Relaxed structures from a DFT study of these cases:
- Ga in place of one W atom in the top plane of the W(110) surface
- Ga in place of one W atom 2.2 Å below the W(110) surface
- Ga in place of one W atom 4.4 Å below the W(110) surface

They can include metastable forms, forms that only their symmetry keeps from distorting, and reference structures, such as a clean host or a free molecule. Many lattices were held, and may come from another functional. Learned potentials proposed many of the starting structures, and made any amorphous part.

A slab (1 Ga and 47 W atoms), relaxed in rev-vdW-DF2 with the first 16 atoms held:
48
Lattice="7.7703 0 0 -2.5901 7.3259 0 0 0 24.7" pbc="T T F"
W 0 0 5.5
W 2.59 0.916 5.5
W 5.18 1.831 5.5
W 0 2.747 5.5
W 2.59 3.663 5.5
W 5.18 4.579 5.5
W 0 5.494 5.5
W 2.59 6.41 5.5
W 3.885 0 7.743
W 6.475 0.916 7.743
W 1.295 1.831 7.743
W 3.885 2.747 7.743
W -1.295 3.663 7.743
W 1.295 4.579 7.743
W 3.885 5.494 7.743
W -1.295 6.41 7.743
W 0 0 9.992
W 2.59 0.916 9.985
W 5.178 1.833 9.986
W 0 2.747 9.993
W 2.592 3.662 9.986
W 5.18 4.579 9.985
W 0 5.495 9.992
W 2.59 6.41 9.993
W 3.887 0.004 12.226
W 6.479 0.914 12.232
W 1.298 1.835 12.226
W 3.885 2.747 12.235
W 6.473 3.66 12.226
W 1.292 4.581 12.232
W 3.883 5.491 12.226
W -1.295 6.41 12.216
W 7.769 0.002 14.466
W 2.572 0.89 14.485
W 5.184 1.829 14.48
W 0 2.747 14.484
W 2.587 3.666 14.48
W 5.199 4.606 14.485
W 0.002 5.493 14.466
W 2.59 6.411 14.484
W 3.899 0.034 16.624
W 1.323 1.856 16.624
W 3.886 2.747 16.626
W 6.448 3.639 16.624
W 3.872 5.461 16.624
W 6.51 0.892 16.651
W 1.261 4.603 16.65
Ga -1.295 6.41 17.019

A slab (1 Ga and 47 W atoms), relaxed in rev-vdW-DF2 with the first 16 atoms held:
48
Lattice="7.7703 0 0 -2.5901 7.3259 0 0 0 24.7" pbc="T T F"
W 0 0 5.5
W 2.59 0.916 5.5
W 5.18 1.831 5.5
W 0 2.747 5.5
W 2.59 3.663 5.5
W 5.18 4.579 5.5
W 0 5.494 5.5
W 2.59 6.41 5.5
W 3.885 0 7.743
W 6.475 0.916 7.743
W 1.295 1.831 7.743
W 3.885 2.747 7.743
W -1.295 3.663 7.743
W 1.295 4.579 7.743
W 3.885 5.494 7.743
W -1.295 6.41 7.743
W 0 0.003 9.985
W 2.59 0.916 10.002
W 5.18 1.829 9.985
W -0.001 2.748 9.991
W 2.588 3.662 9.985
W 5.18 4.579 9.984
W 0.002 5.495 9.985
W 2.591 6.41 9.991
W 3.881 0.003 12.215
W 6.475 0.916 12.222
W 1.299 1.828 12.215
W 3.893 2.758 12.243
W -1.286 3.657 12.209
W 1.295 4.579 12.222
W 3.876 5.501 12.209
W -1.302 6.4 12.243
W 0.008 0.028 14.476
W 2.59 0.916 14.472
W 5.173 1.804 14.476
W -0.014 2.757 14.476
W 2.566 3.647 14.476
Ga 5.18 4.579 14.474
W 0.024 5.511 14.476
W 2.605 6.4 14.476
W 6.475 0.916 16.638
W 3.896 2.763 16.577
W 1.295 4.579 16.638
W -1.306 6.394 16.577
W 3.862 0.017 16.691
W 1.319 1.815 16.691
W -1.236 3.621 16.663
W 3.826 5.536 16.663

A slab (1 Ga and 47 W atoms), relaxed in rev-vdW-DF2 with the first 16 atoms held:
48
Lattice="7.7703 0 0 -2.5901 7.3259 0 0 0 24.7" pbc="T T F"
W 0 0 5.5
W 2.59 0.916 5.5
W 5.18 1.831 5.5
W 0 2.747 5.5
W 2.59 3.663 5.5
W 5.18 4.579 5.5
W 0 5.494 5.5
W 2.59 6.41 5.5
W 3.885 0 7.743
W 6.475 0.916 7.743
W 1.295 1.831 7.743
W 3.885 2.747 7.743
W -1.295 3.663 7.743
W 1.295 4.579 7.743
W 3.885 5.494 7.743
W -1.295 6.41 7.743
W 7.752 0.013 9.963
W 2.577 0.898 10.009
W 5.174 1.836 9.977
W 0 2.747 9.992
W 2.597 3.658 9.977
W 5.193 4.596 10.008
W 0.018 5.481 9.963
W 2.59 6.41 9.992
W 3.902 0.013 12.219
W 6.485 0.909 12.222
W 1.302 1.852 12.219
W 3.885 2.747 12.22
W 6.468 3.642 12.219
W 1.285 4.585 12.222
W 3.868 5.481 12.219
Ga -1.295 6.41 12.194
W 2.579 0.9 14.449
W 5.191 4.594 14.449
W 7.757 0.009 14.486
W 5.175 1.834 14.476
W 0 2.747 14.468
W 2.595 3.659 14.476
W 0.013 5.485 14.486
W 2.59 6.41 14.468
W 6.486 0.907 16.641
W 1.29 1.829 16.634
W 3.885 2.747 16.613
W -1.29 3.664 16.634
W 1.284 4.586 16.641
W 3.885 5.499 16.634
W -1.295 6.41 16.649
W 1.295 7.32 16.634
